Relaxed structures from a DFT study of Ru substituting for Al at the metastable form of the coincidence interface of RuAl(110) with O-terminated α-quartz SiO2(0001)

They can include metastable forms and reference structures, such as a clean host or a free molecule. Learned potentials proposed many of the starting structures, and made any amorphous part.

A periodic cell (Al65O72Ru67Si30), relaxed in r2SCAN with the first 38 atoms held:
234
Lattice="0 8.4365 0 -14.9137 0 0 -0.3775 -0.368 24.6038" pbc="T T T"
Si -12.149 1.539 21.187
Si -7.109 1.477 21.15
Si -4.589 5.694 21.161
Si -9.642 5.775 21.164
Si -2.191 1.655 21.312
Si -14.53 5.957 21.252
O -5.841 2.028 22.003
O -3.254 6.054 22.018
O -13.243 0.809 22.143
O -10.845 1.827 22.109
O -10.687 4.999 22.146
O -5.65 5.104 22.238
O -13.221 6.101 22.187
O -8.434 6.204 22.179
O -8.008 0.705 22.294
O -0.905 1.721 22.322
O -3.345 1.263 22.426
O -0.666 5.483 22.448
Al -5.066 1.272 23.49
Al -14.29 1.354 23.508
Al -2.251 5.518 23.451
Ru -9.938 3.483 23.61
Ru -6.444 3.463 23.625
Al -11.145 5.762 23.739
Ru -9.379 7.643 23.668
Ru -12.75 7.711 23.694
Ru -3.587 7.673 23.72
Al -10.987 1.09 23.755
Al -8.199 1.656 23.828
Ru -0.695 3.489 23.822
Al -8.128 5.328 23.751
Al -14.022 5.457 23.793
Ru -6.732 7.784 23.785
Al -2.129 1.328 23.922
Ru -3.637 3.45 23.909
Al -5.231 5.747 23.873
Ru -0.716 7.587 23.914
Ru -12.616 3.34 23.998
Ru -6.237 1.721 1.112
Ru -12.245 1.821 1.061
Ru -3.235 5.912 1.117
Ru -9.242 5.962 1.143
Ru -9.259 1.732 1.189
Ru -0.241 1.706 1.209
Ru -3.331 1.765 1.193
Al -7.763 3.847 1.169
Ru -12.216 5.931 1.185
Ru -6.296 5.968 1.185
Ru -0.338 6.013 1.153
Al -10.74 8.055 1.162
Al -4.751 8.059 1.203
Al -1.735 3.822 1.304
Al -13.813 3.898 1.335
Al -10.635 3.879 1.321
Al -4.84 3.87 1.259
Al -13.652 8.066 1.267
Al -7.774 8.072 1.261
Al -1.85 8.109 1.286
Al -13.684 1.737 3.332
Al -10.76 1.748 3.309
Al -7.727 1.721 3.295
Al -1.789 1.733 3.312
Al -4.8 1.751 3.317
Ru -3.279 3.842 3.328
Ru -6.292 3.86 3.309
Al -4.74 5.95 3.269
Al -13.728 5.962 3.324
Al -10.718 5.95 3.311
Al -7.788 5.978 3.299
Al -1.785 5.962 3.317
Ru -12.209 8.061 3.309
Ru -9.264 8.079 3.304
Ru -6.247 8.061 3.317
Ru -3.295 8.071 3.316
Ru -0.284 8.069 3.328
Ru -9.214 3.833 3.351
Ru -0.299 3.843 3.39
Ru -12.225 3.854 3.355
Ru -3.288 1.75 5.427
Ru -0.287 1.73 5.437
Ru -9.242 1.757 5.435
Ru -6.251 1.752 5.448
Al -4.766 3.857 5.396
Ru -9.245 5.936 5.439
Ru -12.221 5.964 5.447
Ru -6.253 5.962 5.376
Ru -3.26 5.959 5.411
Al -13.717 8.057 5.441
Al -10.724 8.064 5.404
Al -7.77 8.072 5.404
Al -4.735 8.074 5.416
Al -1.8 8.077 5.408
Ru -12.229 1.714 5.463
Al -13.691 3.848 5.48
Al -10.767 3.84 5.456
Al -7.729 3.849 5.456
Al -1.797 3.846 5.472
Ru -0.307 5.967 5.456
Al -4.75 5.984 7.426
Al -10.75 1.744 7.544
Al -7.727 1.729 7.522
Al -1.808 1.765 7.487
Ru -3.332 3.855 7.541
Al -13.736 5.941 7.519
Al -10.73 5.933 7.529
Al -7.696 5.975 7.466
Ru -9.301 8.053 7.528
Ru -6.205 8.088 7.472
Al -13.734 1.74 7.561
Al -4.737 1.738 7.603
Ru -9.203 3.837 7.576
Ru -6.229 3.846 7.581
Ru -0.287 3.842 7.571
Al -1.795 5.948 7.59
Ru -12.25 8.052 7.589
Ru -3.223 8.077 7.551
Ru -0.306 8.07 7.573
Ru -12.213 3.841 7.66
Al -7.725 8.06 9.349
Al -1.845 3.957 9.489
Ru -7.726 3.96 9.644
Ru -6.104 6.017 9.628
Al -4.707 8.167 9.602
Ru -9.261 1.676 9.664
Ru -0.412 1.747 9.723
Al -13.793 3.789 9.71
Al -10.517 3.798 9.704
Al -4.801 3.793 9.725
Ru -12.234 5.871 9.727
Ru -9.161 5.985 9.714
Ru -3.411 5.975 9.692
Ru -13.735 8.026 9.708
Al -10.893 8.044 9.708
Al -1.762 7.984 9.695
Ru -12.26 1.732 9.805
Ru -6.279 1.72 9.791
Ru -3.139 1.771 9.818
Ru -0.233 5.927 9.807
Ru -6.836 8.238 11.543
Ru -10.673 5.837 11.581
Ru -9.144 8.043 11.574
Al -7.815 2.485 11.67
Ru -12.035 3.758 11.67
Al -1.907 5.704 11.709
Al -13.969 1.132 11.788
Al -4.629 1.627 11.816
Ru -10.718 1.79 11.779
Al -1.355 2.676 11.8
Al -7.051 5.64 11.876
Al -13.499 6.46 12.043
O -2.184 4.075 12.691
O -4.943 0.158 12.786
O -7.325 4.151 12.791
O -14.426 8.079 12.85
O -13.525 4.755 12.881
O -14.795 2.442 13.005
O -10.285 0.29 13.095
O -8.957 2.426 13.087
O -4.482 2.82 13.069
O -1.777 6.742 13.088
O -12.004 6.76 13.074
O -6.65 6.734 13.248
Si -3.397 3.705 13.8
Si -13.983 3.586 13.914
Si -0.797 7.727 13.856
Si -8.334 3.618 13.974
Si -11.206 7.78 14.031
Si -5.804 7.917 13.982
O -1.634 0.577 14.396
O -4.093 5.007 14.433
O -9.416 4.689 14.503
O -6.824 0.557 14.641
O -12.258 0.281 14.816
O -12.796 2.841 14.766
O -2.642 2.917 14.99
O -14.907 4.366 14.985
O -15.025 7.029 15.145
O -10.221 7.074 15.107
O -7.458 3.082 15.215
O -4.884 7.356 15.18
Si -2.047 1.567 15.617
Si -12.237 1.625 15.706
Si -9.576 5.741 15.736
Si -4.409 5.918 15.728
Si -7.026 1.641 15.814
Si -14.599 5.677 15.891
O -10.732 1.886 16.258
O -13.034 5.779 16.279
O -8.117 5.978 16.382
O -0.725 1.937 16.456
O -3.132 0.952 16.645
O -5.64 1.841 16.606
O -3.04 6.117 16.555
O -5.569 5.289 16.677
O -8.215 1.141 16.78
O -10.569 5.179 16.887
O -13.174 1.352 16.992
O -0.532 5.519 17.244
Si -9.67 1.429 17.412
Si -6.988 5.49 17.444
Si -4.462 1.234 17.52
Si -12.029 5.485 17.514
Si -14.644 1.486 17.632
Si -2.058 5.637 17.731
O -10.098 0.045 18.131
O -4.909 -0.166 18.174
O -7.422 4.106 18.172
O -2.499 4.179 18.24
O -15.162 0.091 18.266
O -12.548 4.188 18.324
O -9.571 2.619 18.501
O -11.997 6.743 18.53
O -6.88 6.629 18.586
O -4.198 2.278 18.73
O -14.601 2.595 18.806
O -2.082 6.714 18.936
Si -8.502 3.564 19.263
Si -5.928 7.714 19.298
Si -11.043 7.826 19.267
Si -3.431 3.53 19.373
Si -13.559 3.643 19.459
Si -1.113 7.886 19.468
O -6.794 0.479 19.922
O -11.915 0.58 19.91
O -4.437 4.642 19.941
O -9.245 4.824 19.925
O -14.42 4.847 20.102
O -2.058 0.553 20.162
O -7.822 2.747 20.465
O -10.224 7.117 20.462
O -5.101 7.072 20.511
O -12.729 2.945 20.642
O -2.507 3.065 20.625
O -15.017 7.334 20.597

A periodic cell (Al65O72Ru67Si30), relaxed in r2SCAN with the first 38 atoms held:
234
Lattice="0 8.4365 0 -14.9137 0 0 -0.3775 -0.368 24.6038" pbc="T T T"
Si -12.149 1.539 21.187
Si -7.109 1.477 21.15
Si -4.589 5.694 21.161
Si -9.642 5.775 21.164
Si -2.191 1.655 21.312
Si -14.53 5.957 21.252
O -5.841 2.028 22.003
O -3.254 6.054 22.018
O -13.243 0.809 22.143
O -10.845 1.827 22.109
O -10.687 4.999 22.146
O -5.65 5.104 22.238
O -13.221 6.101 22.187
O -8.434 6.204 22.179
O -8.008 0.705 22.294
O -0.905 1.721 22.322
O -3.345 1.263 22.426
O -0.666 5.483 22.448
Al -5.066 1.272 23.49
Al -14.29 1.354 23.508
Al -2.251 5.518 23.451
Ru -9.938 3.483 23.61
Ru -6.444 3.463 23.625
Al -11.145 5.762 23.739
Ru -9.379 7.643 23.668
Ru -12.75 7.711 23.694
Ru -3.587 7.673 23.72
Al -10.987 1.09 23.755
Al -8.199 1.656 23.828
Ru -0.695 3.489 23.822
Al -8.128 5.328 23.751
Al -14.022 5.457 23.793
Ru -6.732 7.784 23.785
Al -2.129 1.328 23.922
Ru -3.637 3.45 23.909
Al -5.231 5.747 23.873
Ru -0.716 7.587 23.914
Ru -12.616 3.34 23.998
Ru -6.238 1.717 1.113
Ru -12.246 1.819 1.06
Ru -3.238 5.911 1.117
Ru -9.243 5.96 1.142
Ru -9.258 1.731 1.188
Ru -0.243 1.706 1.208
Ru -3.335 1.762 1.193
Al -7.761 3.845 1.17
Ru -12.217 5.929 1.184
Ru -6.297 5.968 1.185
Ru -0.34 6.01 1.151
Al -10.741 8.054 1.163
Al -4.748 8.057 1.207
Al -1.74 3.82 1.302
Al -13.814 3.897 1.331
Al -10.635 3.877 1.318
Al -4.846 3.868 1.257
Al -13.656 8.064 1.268
Al -7.778 8.07 1.261
Al -1.853 8.108 1.287
Al -13.69 1.731 3.329
Al -10.759 1.743 3.304
Al -7.731 1.718 3.298
Al -4.802 1.744 3.322
Al -1.797 1.733 3.312
Ru -12.227 3.849 3.344
Ru -9.215 3.83 3.347
Ru -3.293 3.838 3.32
Ru -6.295 3.856 3.316
Al -10.717 5.947 3.304
Al -13.734 5.961 3.314
Al -7.79 5.975 3.298
Al -4.744 5.951 3.269
Al -1.794 5.955 3.309
Ru -12.214 8.057 3.314
Ru -9.267 8.076 3.307
Ru -6.251 8.059 3.314
Ru -3.291 8.068 3.326
Ru -0.293 8.066 3.339
Ru -0.301 3.838 3.378
Ru -12.229 1.731 5.446
Ru -9.249 1.75 5.438
Ru -3.292 1.732 5.436
Ru -0.297 1.742 5.436
Al -10.759 3.836 5.449
Al -1.834 3.836 5.439
Al -4.761 3.85 5.407
Ru -12.226 5.938 5.428
Ru -9.25 5.933 5.436
Ru -0.316 5.937 5.437
Ru -6.258 5.951 5.377
Ru -3.265 5.963 5.409
Al -13.725 8.052 5.446
Al -10.741 8.058 5.413
Al -7.763 8.068 5.398
Al -4.752 8.068 5.413
Al -1.783 8.069 5.443
Ru -6.257 1.754 5.455
Al -13.683 3.84 5.47
Al -7.748 3.844 5.466
Al -4.758 5.969 7.428
Al -13.726 1.708 7.54
Al -10.755 1.735 7.538
Al -7.74 1.734 7.534
Al -1.806 1.738 7.51
Ru -0.297 3.84 7.507
Ru -3.313 3.852 7.548
Al -10.738 5.935 7.515
Al -13.741 5.961 7.495
Al -7.698 5.965 7.466
Ru -12.223 8.038 7.539
Ru -9.273 8.046 7.509
Ru -6.208 8.086 7.478
Al -4.741 1.746 7.612
Ru -9.243 3.839 7.601
Ru -6.241 3.842 7.58
Al -1.8 5.958 7.586
Ru -0.328 8.048 7.591
Ru -3.258 8.069 7.554
Ru -12.276 3.842 7.724
Al -7.731 8.052 9.353
Al -1.789 3.945 9.478
Al -13.711 8.048 9.549
Ru -6.103 6.009 9.64
Al -10.815 8.045 9.639
Al -4.701 8.158 9.617
Ru -12.221 1.666 9.728
Ru -9.276 1.681 9.678
Ru -0.326 1.725 9.739
Al -4.826 3.786 9.716
Ru -7.746 3.947 9.652
Ru -12.232 5.936 9.696
Ru -9.163 5.969 9.701
Ru -3.401 5.951 9.7
Al -1.835 7.989 9.685
Ru -6.283 1.709 9.797
Ru -3.13 1.792 9.833
Ru -13.861 3.782 9.818
Al -10.571 3.804 9.777
Ru -0.174 5.911 9.834
Ru -10.734 5.925 11.54
Ru -12.22 3.647 11.615
Ru -9.147 8.039 11.58
Ru -6.848 8.231 11.551
Al -7.85 2.451 11.676
Al -1.875 5.717 11.708
Al -4.618 1.631 11.826
Ru -10.796 1.727 11.806
Al -1.395 2.63 11.802
Al -13.838 1.319 11.863
Al -6.888 5.586 11.91
Al -13.48 6.378 12.094
O -2.185 4.089 12.671
O -4.949 0.165 12.795
O -7.314 4.124 12.798
O -14.358 8.134 12.77
O -13.512 4.749 12.962
O -10.283 0.27 13.118
O -14.853 2.46 13.066
O -9.015 2.456 13.072
O -4.489 2.839 13.07
O -12 6.743 13.121
O -1.697 6.759 13.076
O -6.628 6.717 13.269
Si -3.387 3.719 13.788
Si -0.715 7.77 13.806
Si -14.016 3.583 13.972
Si -8.355 3.621 13.968
Si -5.802 7.92 13.993
Si -11.211 7.777 14.068
O -1.588 0.584 14.379
O -4.075 5.024 14.427
O -9.414 4.717 14.492
O -6.837 0.55 14.643
O -12.263 0.289 14.834
O -12.843 2.838 14.837
O -2.624 2.917 14.965
O -14.935 4.393 15.026
O -14.922 7.067 15.086
O -10.224 7.086 15.15
O -7.494 3.069 15.214
O -4.88 7.367 15.193
Si -2.029 1.568 15.596
Si -12.248 1.619 15.743
Si -9.572 5.743 15.748
Si -4.403 5.924 15.728
Si -7.039 1.637 15.815
Si -14.578 5.721 15.886
O -10.74 1.887 16.279
O -13.014 5.78 16.282
O -8.11 5.976 16.387
O -0.719 1.937 16.457
O -3.133 0.954 16.607
O -5.647 1.842 16.598
O -3.041 6.124 16.561
O -5.565 5.281 16.667
O -8.218 1.13 16.787
O -10.557 5.163 16.897
O -13.174 1.32 17.031
O -0.522 5.62 17.239
Si -9.669 1.426 17.424
Si -6.978 5.49 17.444
Si -4.452 1.244 17.499
Si -12.018 5.474 17.52
Si -14.652 1.482 17.644
Si -2.049 5.661 17.734
O -10.097 0.043 18.142
O -4.891 -0.148 18.179
O -7.412 4.11 18.179
O -2.456 4.193 18.243
O -15.184 0.093 18.273
O -12.55 4.178 18.322
O -9.563 2.619 18.508
O -11.987 6.729 18.541
O -6.859 6.637 18.576
O -4.172 2.301 18.694
O -14.611 2.597 18.812
O -2.101 6.718 18.954
Si -8.496 3.567 19.266
Si -5.915 7.724 19.295
Si -11.044 7.823 19.274
Si -3.409 3.542 19.361
Si -13.561 3.642 19.46
Si -1.125 7.884 19.479
O -6.789 0.483 19.92
O -11.919 0.577 19.912
O -4.421 4.648 19.935
O -9.243 4.828 19.924
O -14.418 4.85 20.099
O -2.069 0.55 20.169
O -7.819 2.752 20.471
O -10.223 7.121 20.471
O -5.1 7.074 20.512
O -12.73 2.945 20.643
O -2.502 3.064 20.62
O -15.021 7.335 20.6

A periodic cell (Al65O72Ru67Si30), relaxed in r2SCAN with the first 38 atoms held:
234
Lattice="0 8.4365 0 -14.9137 0 0 -0.3775 -0.368 24.6038" pbc="T T T"
Si -12.149 1.539 21.187
Si -7.109 1.477 21.15
Si -4.589 5.694 21.161
Si -9.642 5.775 21.164
Si -2.191 1.655 21.312
Si -14.53 5.957 21.252
O -5.841 2.028 22.003
O -3.254 6.054 22.018
O -13.243 0.809 22.143
O -10.845 1.827 22.109
O -10.687 4.999 22.146
O -5.65 5.104 22.238
O -13.221 6.101 22.187
O -8.434 6.204 22.179
O -8.008 0.705 22.294
O -0.905 1.721 22.322
O -3.345 1.263 22.426
O -0.666 5.483 22.448
Al -5.066 1.272 23.49
Al -14.29 1.354 23.508
Al -2.251 5.518 23.451
Ru -9.938 3.483 23.61
Ru -6.444 3.463 23.625
Al -11.145 5.762 23.739
Ru -9.379 7.643 23.668
Ru -12.75 7.711 23.694
Ru -3.587 7.673 23.72
Al -10.987 1.09 23.755
Al -8.199 1.656 23.828
Ru -0.695 3.489 23.822
Al -8.128 5.328 23.751
Al -14.022 5.457 23.793
Ru -6.732 7.784 23.785
Al -2.129 1.328 23.922
Ru -3.637 3.45 23.909
Al -5.231 5.747 23.873
Ru -0.716 7.587 23.914
Ru -12.616 3.34 23.998
Ru -6.237 1.718 1.112
Ru -12.247 1.82 1.059
Ru -3.238 5.911 1.117
Ru -9.242 5.959 1.142
Ru -0.341 6.011 1.15
Ru -9.258 1.732 1.188
Ru -0.244 1.705 1.208
Ru -3.334 1.762 1.194
Al -7.758 3.845 1.17
Ru -12.215 5.928 1.181
Ru -6.298 5.967 1.185
Al -10.738 8.054 1.159
Al -4.749 8.056 1.207
Al -1.742 3.819 1.303
Al -13.817 3.896 1.333
Al -10.634 3.877 1.317
Al -4.841 3.868 1.264
Al -13.653 8.065 1.266
Al -7.782 8.07 1.258
Al -1.854 8.108 1.285
Al -13.692 1.734 3.332
Al -10.761 1.747 3.304
Al -7.731 1.72 3.298
Al -4.8 1.745 3.323
Al -1.795 1.729 3.32
Ru -9.216 3.83 3.345
Ru -3.282 3.835 3.337
Ru -12.227 3.851 3.343
Ru -6.294 3.856 3.317
Al -10.717 5.947 3.304
Al -4.745 5.949 3.272
Al -13.73 5.961 3.307
Al -7.79 5.974 3.3
Al -1.798 5.958 3.311
Ru -12.205 8.061 3.306
Ru -9.269 8.078 3.311
Ru -6.262 8.06 3.305
Ru -3.292 8.066 3.317
Ru -0.291 8.066 3.326
Ru -0.307 3.84 3.386
Ru -12.227 1.728 5.445
Ru -9.251 1.748 5.44
Ru -0.293 1.727 5.445
Ru -6.257 1.754 5.448
Al -10.762 3.84 5.445
Al -4.761 3.847 5.412
Ru -12.225 5.948 5.419
Ru -9.251 5.938 5.439
Ru -6.262 5.946 5.38
Ru -3.265 5.967 5.424
Ru -0.31 5.954 5.426
Al -13.708 8.055 5.418
Al -10.748 8.059 5.426
Al -7.76 8.068 5.408
Al -4.779 8.062 5.369
Al -1.786 8.068 5.423
Ru -3.293 1.717 5.456
Al -13.692 3.841 5.469
Al -7.747 3.843 5.459
Al -1.808 3.833 5.474
Al -4.776 5.943 7.429
Al -13.725 1.733 7.548
Al -7.73 1.724 7.528
Al -1.791 1.761 7.53
Al -13.738 5.948 7.48
Al -10.749 5.947 7.527
Al -7.7 5.976 7.47
Ru -9.285 8.052 7.521
Ru -6.174 8.086 7.48
Al -10.769 1.732 7.551
Al -4.759 1.758 7.609
Ru -12.216 3.849 7.631
Ru -9.225 3.837 7.587
Ru -6.253 3.84 7.583
Ru -3.32 3.841 7.572
Ru -0.271 3.841 7.558
Al -1.778 5.928 7.568
Ru -12.259 8.046 7.561
Ru -3.258 8.059 7.56
Ru -0.342 8.053 7.568
Al -7.734 8.069 9.349
Al -1.777 3.923 9.495
Ru -3.375 5.942 9.647
Ru -6.144 6.024 9.634
Al -13.774 8.065 9.56
Ru -9.273 1.688 9.672
Al -13.765 3.787 9.711
Al -10.593 3.807 9.703
Al -4.864 3.828 9.735
Ru -7.76 3.94 9.651
Ru -12.318 5.906 9.732
Ru -9.176 5.978 9.706
Al -10.866 8.046 9.661
Al -4.7 8.126 9.678
Ru -1.917 8.052 9.676
Ru -12.276 1.718 9.804
Ru -6.268 1.714 9.807
Ru -0.353 1.723 9.763
Ru -0.238 5.957 9.784
Ru -3.175 1.78 9.855
Ru -10.702 5.849 11.557
Ru -9.157 8.015 11.575
Ru -6.852 8.235 11.553
Al -7.829 2.468 11.678
Ru -12.053 3.725 11.704
Al -1.885 5.737 11.681
Ru -10.755 1.737 11.785
Al -1.374 2.654 11.81
Al -13.893 1.29 11.863
Al -4.657 1.646 11.851
Al -7.083 5.634 11.879
Al -13.476 6.366 12.087
O -2.187 4.093 12.668
O -4.966 0.166 12.804
O -7.346 4.142 12.794
O -14.368 8.113 12.769
O -13.529 4.732 12.941
O -10.287 0.265 13.099
O -8.975 2.413 13.089
O -14.827 2.456 13.078
O -4.49 2.837 13.099
O -12.003 6.736 13.108
O -1.711 6.753 13.068
O -6.658 6.722 13.252
Si -3.38 3.723 13.796
Si -0.73 7.759 13.803
Si -14.005 3.585 13.984
Si -8.352 3.605 13.977
Si -5.825 7.909 13.993
Si -11.207 7.767 14.052
O -1.596 0.584 14.365
O -4.062 5.027 14.439
O -9.428 4.678 14.513
O -6.852 0.543 14.649
O -12.253 0.285 14.824
O -12.821 2.841 14.834
O -2.605 2.922 14.967
O -14.922 4.392 15.037
O -14.94 7.065 15.088
O -10.217 7.072 15.129
O -7.471 3.071 15.217
O -4.903 7.356 15.192
Si -2.023 1.565 15.591
Si -12.235 1.613 15.737
Si -9.574 5.732 15.746
Si -4.407 5.923 15.735
Si -7.031 1.635 15.818
Si -14.581 5.727 15.894
O -10.727 1.879 16.274
O -13.017 5.796 16.288
O -0.705 1.922 16.443
O -8.11 5.968 16.381
O -3.124 0.952 16.608
O -5.634 1.835 16.592
O -3.048 6.139 16.571
O -5.564 5.273 16.675
O -8.206 1.139 16.802
O -10.56 5.172 16.904
O -13.163 1.317 17.025
O -0.527 5.622 17.244
Si -9.664 1.425 17.427
Si -6.98 5.487 17.444
Si -4.444 1.239 17.499
Si -12.022 5.482 17.525
Si -14.642 1.476 17.639
Si -2.054 5.666 17.738
O -10.093 0.04 18.142
O -4.887 -0.151 18.179
O -7.416 4.109 18.181
O -2.46 4.196 18.241
O -15.176 0.09 18.273
O -12.553 4.183 18.321
O -9.569 2.619 18.512
O -11.991 6.733 18.548
O -6.863 6.64 18.571
O -4.168 2.298 18.694
O -14.607 2.596 18.803
O -2.1 6.72 18.961
Si -8.499 3.567 19.268
Si -5.915 7.723 19.293
Si -11.041 7.825 19.276
Si -3.409 3.541 19.362
Si -13.563 3.642 19.458
Si -1.12 7.886 19.479
O -6.787 0.485 19.919
O -11.916 0.58 19.91
O -4.422 4.646 19.936
O -9.245 4.829 19.923
O -14.421 4.848 20.099
O -2.065 0.553 20.166
O -7.822 2.751 20.472
O -10.222 7.123 20.473
O -5.101 7.072 20.509
O -12.732 2.944 20.642
O -2.501 3.065 20.62
O -15.017 7.337 20.602

A periodic cell (Al65O72Ru67Si30, net moment 8.7 μB), relaxed in r2SCAN with the first 38 atoms held:
234
Lattice="0 8.4365 0 -14.9137 0 0 -0.3775 -0.368 24.6038" pbc="T T T"
Si -12.149 1.539 21.187
Si -7.109 1.477 21.15
Si -4.589 5.694 21.161
Si -9.642 5.775 21.164
Si -2.191 1.655 21.312
Si -14.53 5.957 21.252
O -5.841 2.028 22.003
O -3.254 6.054 22.018
O -13.243 0.809 22.143
O -10.845 1.827 22.109
O -10.687 4.999 22.146
O -5.65 5.104 22.238
O -13.221 6.101 22.187
O -8.434 6.204 22.179
O -8.008 0.705 22.294
O -0.905 1.721 22.322
O -3.345 1.263 22.426
O -0.666 5.483 22.448
Al -5.066 1.272 23.49
Al -14.29 1.354 23.508
Al -2.251 5.518 23.451
Ru -9.938 3.483 23.61
Ru -6.444 3.463 23.625
Al -11.145 5.762 23.739
Ru -9.379 7.643 23.668
Ru -12.75 7.711 23.694
Ru -3.587 7.673 23.72
Al -10.987 1.09 23.755
Al -8.199 1.656 23.828
Ru -0.695 3.489 23.822
Al -8.128 5.328 23.751
Al -14.022 5.457 23.793
Ru -6.732 7.784 23.785
Al -2.129 1.328 23.922
Ru -3.637 3.45 23.909
Al -5.231 5.747 23.873
Ru -0.716 7.587 23.914
Ru -12.616 3.34 23.998
Ru -6.233 1.717 1.111
Ru -12.245 1.822 1.059
Ru -3.234 5.91 1.117
Ru -9.24 5.961 1.143
Ru -9.253 1.728 1.188
Ru -0.245 1.705 1.208
Ru -3.333 1.762 1.194
Al -7.757 3.845 1.166
Ru -12.213 5.908 1.169
Ru -6.294 5.968 1.185
Ru -0.339 6.01 1.151
Al -10.739 8.052 1.157
Al -4.746 8.055 1.211
Al -1.737 3.818 1.305
Al -13.832 3.89 1.342
Al -10.614 3.87 1.32
Al -4.84 3.869 1.261
Al -13.652 8.063 1.266
Al -7.772 8.069 1.263
Al -1.852 8.108 1.289
Al -13.687 1.734 3.334
Al -10.756 1.746 3.303
Al -7.723 1.716 3.295
Al -4.795 1.747 3.324
Al -1.787 1.729 3.318
Ru -3.277 3.839 3.325
Ru -12.217 3.85 3.332
Ru -6.295 3.858 3.311
Al -10.714 5.947 3.303
Al -13.724 5.96 3.312
Al -7.784 5.98 3.3
Al -4.739 5.95 3.271
Al -1.789 5.961 3.316
Ru -12.206 8.059 3.303
Ru -9.265 8.077 3.304
Ru -6.246 8.06 3.319
Ru -3.286 8.069 3.33
Ru -0.285 8.064 3.338
Ru -9.203 3.832 3.352
Ru -0.305 3.84 3.386
Ru -12.217 1.723 5.446
Ru -9.244 1.759 5.432
Ru -6.252 1.751 5.448
Ru -3.281 1.753 5.446
Ru -0.286 1.751 5.447
Al -13.661 3.843 5.446
Al -10.762 3.842 5.449
Al -4.769 3.851 5.381
Ru -9.245 5.936 5.437
Ru -3.259 5.949 5.42
Ru -0.299 5.933 5.438
Ru -12.215 5.957 5.424
Ru -6.253 5.959 5.38
Al -13.717 8.057 5.442
Al -10.734 8.063 5.41
Al -7.765 8.073 5.398
Al -4.738 8.074 5.42
Al -1.78 8.072 5.437
Al -7.73 3.849 5.471
Al -1.805 3.84 5.473
Al -4.763 5.99 7.424
Al -13.708 1.715 7.54
Al -10.757 1.744 7.55
Al -7.731 1.739 7.524
Al -1.793 1.731 7.526
Al -10.737 5.937 7.535
Al -13.72 5.962 7.492
Al -7.696 5.973 7.471
Ru -12.213 8.045 7.547
Ru -9.277 8.057 7.509
Ru -6.214 8.09 7.479
Al -4.738 1.732 7.596
Ru -12.231 3.847 7.631
Ru -9.217 3.844 7.599
Ru -6.198 3.845 7.584
Ru -0.279 3.838 7.567
Ru -3.312 3.856 7.583
Al -1.782 5.969 7.564
Ru -3.251 8.076 7.564
Ru -0.308 8.051 7.569
Al -7.742 8.068 9.354
Al -13.684 8.066 9.544
Ru -7.69 3.945 9.622
Ru -1.769 3.943 9.614
Ru -6.127 6.014 9.647
Ru -3.392 5.99 9.642
Al -10.838 8.044 9.65
Al -4.739 8.158 9.612
Ru -9.264 1.696 9.671
Ru -0.323 1.686 9.717
Al -13.796 3.781 9.706
Al -10.58 3.816 9.73
Ru -9.169 5.979 9.7
Al -1.801 8.031 9.693
Ru -12.256 1.715 9.802
Ru -6.264 1.746 9.798
Ru -3.173 1.77 9.806
Al -4.761 3.822 9.766
Ru -12.298 5.904 9.751
Ru -0.227 5.985 9.77
Ru -6.835 8.262 11.539
Ru -10.694 5.862 11.594
Ru -9.152 8.014 11.58
Al -7.853 2.451 11.684
Al -1.445 2.677 11.745
Ru -12.114 3.697 11.685
Al -1.925 5.63 11.694
Al -13.961 1.26 11.847
Al -4.622 1.6 11.835
Ru -10.754 1.751 11.792
Al -7.251 5.702 11.872
Al -13.479 6.372 12.09
O -2.22 4.059 12.743
O -7.414 4.161 12.745
O -4.966 0.128 12.794
O -14.395 8.091 12.766
O -13.574 4.724 12.921
O -14.864 2.441 13.041
O -1.728 6.721 13.028
O -10.316 0.246 13.092
O -8.966 2.38 13.126
O -4.514 2.794 13.089
O -12.028 6.715 13.147
O -6.714 6.732 13.256
Si -3.427 3.672 13.833
Si -0.761 7.721 13.792
Si -14.039 3.56 13.956
Si -8.353 3.605 13.976
Si -5.844 7.894 13.988
Si -11.222 7.758 14.067
O -1.625 0.535 14.377
O -9.435 4.664 14.529
O -4.12 4.972 14.471
O -6.839 0.556 14.646
O -12.264 0.273 14.845
O -12.838 2.821 14.792
O -2.672 2.864 15.009
O -14.939 4.352 15.037
O -14.96 7.017 15.064
O -10.217 7.068 15.134
O -7.426 3.096 15.194
O -4.922 7.33 15.183
Si -2.045 1.516 15.606
Si -12.246 1.619 15.728
Si -4.428 5.905 15.746
Si -7.018 1.653 15.809
Si -9.579 5.728 15.755
Si -14.594 5.691 15.885
O -10.738 1.892 16.264
O -13.03 5.772 16.284
O -0.718 1.895 16.437
O -8.117 5.966 16.391
O -3.122 0.897 16.645
O -5.623 1.836 16.594
O -3.055 6.128 16.56
O -5.571 5.278 16.715
O -8.211 1.175 16.782
O -10.569 5.17 16.91
O -13.168 1.344 17.025
O -0.537 5.602 17.238
Si -9.671 1.434 17.415
Si -4.45 1.221 17.511
Si -12.032 5.481 17.525
Si -6.996 5.482 17.462
Si -14.65 1.478 17.637
Si -2.064 5.659 17.732
O -10.093 0.044 18.127
O -4.918 -0.167 18.177
O -7.43 4.096 18.182
O -2.476 4.192 18.241
O -15.165 0.088 18.279
O -12.553 4.186 18.333
O -9.585 2.615 18.516
O -11.998 6.744 18.535
O -6.894 6.627 18.601
O -4.171 2.28 18.706
O -14.621 2.604 18.797
O -2.101 6.722 18.95
Si -8.512 3.558 19.271
Si -5.934 7.713 19.301
Si -11.039 7.828 19.266
Si -3.417 3.534 19.364
Si -13.572 3.64 19.459
Si -1.121 7.884 19.476
O -6.797 0.482 19.922
O -11.908 0.583 19.909
O -4.429 4.641 19.939
O -9.251 4.823 19.927
O -14.427 4.848 20.101
O -2.064 0.553 20.165
O -7.83 2.747 20.475
O -10.221 7.119 20.462
O -5.105 7.072 20.513
O -12.746 2.939 20.645
O -2.503 3.065 20.622
O -15.023 7.335 20.604
